Relaxed structures from a DFT study of gaseous RuCpH(CO); name: carbonyl(cyclopentadienyl)hydridoruthenium

They can include metastable forms and fragments. An ion may have rearranged or come apart. Learned potentials proposed many of the starting structures.

The neutral form of RuCpH(CO) (6 C, 6 H, 1 O and 1 Ru atoms, singlet), relaxed in ωB97X-D3(BJ):
14
pbc="F F F"
Ru -0.377 -0.979 -0.215
C 1.215 0.367 -0.989
C -0.042 1.031 -0.765
C -0.31 0.98 0.654
C 0.753 0.28 1.298
C 1.659 -0.121 0.267
H 1.722 0.246 -1.944
H -0.642 1.549 -1.51
H -1.172 1.429 1.147
H 0.863 0.095 2.365
H 2.552 -0.73 0.421
H -0.852 -1.436 -1.678
C -2.138 -1.303 0.306
O -3.231 -1.408 0.643

The cation of RuCpH(CO) (6 C, 6 H, 1 O and 1 Ru atoms, charge +1, doublet), relaxed in ωB97X-D3(BJ):
14
pbc="F F F"
Ru -0.351 -1.043 0.083
C 1.06 0.263 -0.992
C -0.178 0.92 -0.64
C -0.233 1.02 0.803
C 0.93 0.393 1.317
C 1.708 -0.094 0.216
H 1.42 0.069 -2.003
H -0.895 1.352 -1.339
H -1.02 1.506 1.38
H 1.175 0.261 2.373
H 2.646 -0.646 0.297
H -0.603 -1.463 -1.416
C -2.267 -1.247 0.009
O -3.392 -1.29 -0.087

The anion of RuCpH(CO) (6 C, 6 H, 1 O and 1 Ru atoms, charge -1, doublet), relaxed in ωB97X-D3(BJ):
14
pbc="F F F"
Ru -0.522 -0.916 -0.242
C 1.194 0.412 -0.988
C 0.042 1.226 -0.728
C -0.245 1.114 0.668
C 0.741 0.266 1.273
C 1.63 -0.158 0.241
H 1.664 0.264 -1.961
H -0.498 1.833 -1.455
H -1.055 1.621 1.193
H 0.818 0.018 2.332
H 2.479 -0.833 0.365
H -0.826 -1.69 -1.651
C -2.167 -1.439 0.301
O -3.256 -1.717 0.652
